Relaxed point defects in InSiTe3 (P-31m)

Each is one defect in a periodic cell, named by the atoms that it adds and removes. Nearby atoms may have rearranged, and its site needn't be the most stable one. Unless it was free, the lattice is the bulk crystal's, which may come from another functional.

Na in place of one In atom (In9NaSi10Te30), relaxed in HSE06:
50
Lattice="-3.5382 -6.1283 7.2124 -10.6146 6.1283 0 -10.6146 -6.1283 -7.2124" pbc="T T T"
Si -10.621 -6.173 -6.058
Te -15.301 -2.049 -5.344
Te -18.839 -0.008 -5.331
Te -11.91 -4.226 -5.182
Te -12.935 -10.306 -2.005
Te -16.544 -8.125 -2.012
Te -12.991 -6.004 -2.009
Te -9.424 -4.053 -1.896
Te -16.493 -4.045 -1.897
Te -20.06 -2.071 -1.902
Te -12.962 -2.074 -1.905
Te -5.857 -2.045 -1.89
Te -16.551 0.011 -1.889
Te -9.457 0.005 -1.885
Te -12.977 2.097 -1.87
Te -20.121 -6.064 -1.843
Si -10.634 -6.127 -1.168
Si -14.155 0.003 -1.159
Si -17.707 -6.107 -1.147
Si -7.058 0.026 -1.148
In -17.557 -10.13 -0.04
Na -14.15 -8.207 0.027
In -21.214 -8.147 -0.01
In -14.153 -4.193 0.016
In -7.048 -4.067 -0.018
In -21.346 -4.006 0.009
In -17.702 -2.053 -0.02
In -10.626 -2.066 -0.022
In -3.531 -2.032 0.015
In -10.599 2.012 0.014
Si -10.604 -6.149 1.14
Si -14.145 -0.021 1.141
Si -17.655 -6.077 1.159
Si -7.058 0.016 1.153
Te -8.184 -6.109 1.829
Te -11.783 -4.072 1.885
Te -4.726 -4.082 1.91
Te -18.939 -4.035 1.85
Te -15.326 -2.106 1.867
Te -8.244 -2.067 1.876
Te -11.737 -0.047 1.86
Te -4.657 0.006 1.888
Te -8.241 2.089 1.892
Te -11.811 3.998 1.886
Te -11.717 -8.187 1.992
Te -15.312 -6.073 1.982
Te -5.928 -6.123 5.331
Te -9.382 -4.033 5.337
Te -12.97 -2.141 5.356
Si -14.14 -0.038 6.06

Na in place of one In atom (In9NaSi10Te30, charge -1, atomic moments summing to 0.6 μB), relaxed in HSE06:
50
Lattice="-3.5382 -6.1283 7.2124 -10.6146 6.1283 0 -10.6146 -6.1283 -7.2124" pbc="T T T"
Si -10.609 -6.164 -6.064
Te -15.304 -2.047 -5.349
Te -18.828 -0.007 -5.336
Te -11.858 -4.19 -5.195
Te -12.926 -10.277 -1.997
Te -16.555 -8.155 -2.01
Te -12.963 -5.988 -2.033
Te -20.115 -6.054 -1.854
Te -16.503 -4.052 -1.895
Te -9.397 -4.042 -1.905
Te -20.046 -2.059 -1.919
Te -12.97 -2.077 -1.901
Te -5.846 -2.052 -1.885
Te -16.542 0.004 -1.884
Te -9.45 0.005 -1.898
Te -12.975 2.102 -1.879
Si -17.706 -6.126 -1.162
Si -10.614 -6.11 -1.182
Si -14.143 0.008 -1.165
Si -7.055 0.02 -1.158
In -17.542 -10.121 -0.027
Na -14.145 -8.174 -0.001
In -21.2 -8.142 -0.025
In -14.157 -4.205 0.019
In -7.036 -4.065 -0.016
In -21.343 -4.003 -0.006
In -17.701 -2.065 -0.008
In -10.621 -2.063 -0.039
In -3.521 -2.022 0.025
In -10.595 2.019 -0.007
Si -17.657 -6.083 1.145
Si -10.596 -6.148 1.126
Si -14.139 -0.009 1.135
Si -7.053 0.006 1.142
Te -8.182 -6.097 1.821
Te -18.937 -4.047 1.842
Te -11.731 -0.04 1.847
Te -11.776 -4.064 1.864
Te -4.707 -4.065 1.901
Te -15.309 -2.092 1.864
Te -8.253 -2.068 1.86
Te -4.658 0.031 1.87
Te -8.239 2.082 1.873
Te -11.781 4.003 1.885
Te -11.71 -8.188 1.97
Te -15.32 -6.063 1.97
Te -5.918 -6.122 5.341
Te -9.378 -4.046 5.331
Te -12.964 -2.122 5.342
Si -14.125 -0.016 6.054

Na in place of one In atom (In9NaSi10Te30, charge -2), relaxed in HSE06:
50
Lattice="-3.5382 -6.1283 7.2124 -10.6146 6.1283 0 -10.6146 -6.1283 -7.2124" pbc="T T T"
Si -10.64 -6.137 -6.069
Te -15.312 -2.047 -5.34
Te -18.856 -0.005 -5.345
Te -11.841 -4.139 -5.247
Te -12.937 -10.262 -2.006
Te -16.598 -8.18 -1.996
Te -20.138 -6.059 -1.859
Te -12.983 -6.066 -1.941
Te -16.524 -4.072 -1.878
Te -9.396 -4.041 -1.901
Te -12.992 -2.097 -1.894
Te -20.055 -2.036 -1.897
Te -5.853 -2.046 -1.871
Te -16.542 -0.005 -1.88
Te -9.47 -0.008 -1.899
Te -12.992 2.1 -1.875
Si -17.731 -6.149 -1.152
Si -10.638 -6.094 -1.155
Si -14.143 -0.003 -1.162
Si -7.077 0.02 -1.151
In -17.532 -10.123 -0.014
Na -14.161 -8.18 0.02
In -21.199 -8.141 -0.012
In -14.145 -4.243 0.015
In -7.054 -4.073 -0.018
In -21.37 -4.001 -0.016
In -17.707 -2.084 0.007
In -10.637 -2.078 -0.034
In -3.523 -2.007 0.035
In -10.606 2.027 -0.003
Si -14.146 -0.012 1.138
Si -7.051 -0.015 1.149
Si -10.576 -6.163 1.151
Si -17.665 -6.084 1.154
Te -8.16 -6.101 1.848
Te -18.957 -4.055 1.849
Te -11.763 -4.081 1.885
Te -4.712 -4.064 1.897
Te -15.3 -2.102 1.861
Te -8.272 -2.076 1.867
Te -11.738 -0.041 1.854
Te -4.659 0.047 1.88
Te -8.244 2.058 1.877
Te -11.781 4.01 1.892
Te -11.698 -8.197 1.994
Te -15.337 -6.043 1.998
Te -5.908 -6.139 5.339
Te -9.392 -4.056 5.339
Te -12.957 -2.125 5.344
Si -14.115 -0.008 6.049
